Relaxed crystal structures

Lu2Pt2Pb (P4/mbm), relaxed in PBE:
{"group": "P4/mbm", "cell": {"a": 7.891, "c": 3.521}, "sites": [["Lu", "4g", 0.1655, 0.6655, 0], ["Pt", "4h", 0.3713, 0.8713, 0.5], ["Pb", "2b", 0, 0, 0.5]]}

Lu2Pt2In (P4/mbm), relaxed in PBE:
{"group": "P4/mbm", "cell": {"a": 7.726, "c": 3.581}, "sites": [["Lu", "4g", 0.1668, 0.6668, 0], ["Pt", "4h", 0.3681, 0.8681, 0.5], ["In", "2b", 0, 0, 0.5]]}

Y2MgPt2 (P4/mbm), relaxed in PBE:
{"group": "P4/mbm", "cell": {"a": 7.619, "c": 3.849}, "sites": [["Y", "4g", 0.1647, 0.6647, 0], ["Pt", "4h", 0.363, 0.863, 0.5], ["Mg", "2b", 0, 0, 0.5]]}

SmPtIn (P-62m), relaxed in PBE:
{"group": "P-62m", "cell": {"a": 7.693, "c": 4.02}, "sites": [["Sm", "3f", 0.5908, 0, 0], ["In", "3g", 0.255, 0, 0.5], ["Pt", "2d", "1/3", "2/3", 0.5], ["Pt", "1a", 0, 0, 0]]}

YPtPb (P-62m), relaxed in PBE:
{"group": "P-62m", "cell": {"a": 7.763, "c": 3.989}, "sites": [["Y", "3f", 0.5988, 0, 0], ["Pb", "3g", 0.2644, 0, 0.5], ["Pt", "2d", "1/3", "2/3", 0.5], ["Pt", "1a", 0, 0, 0]]}
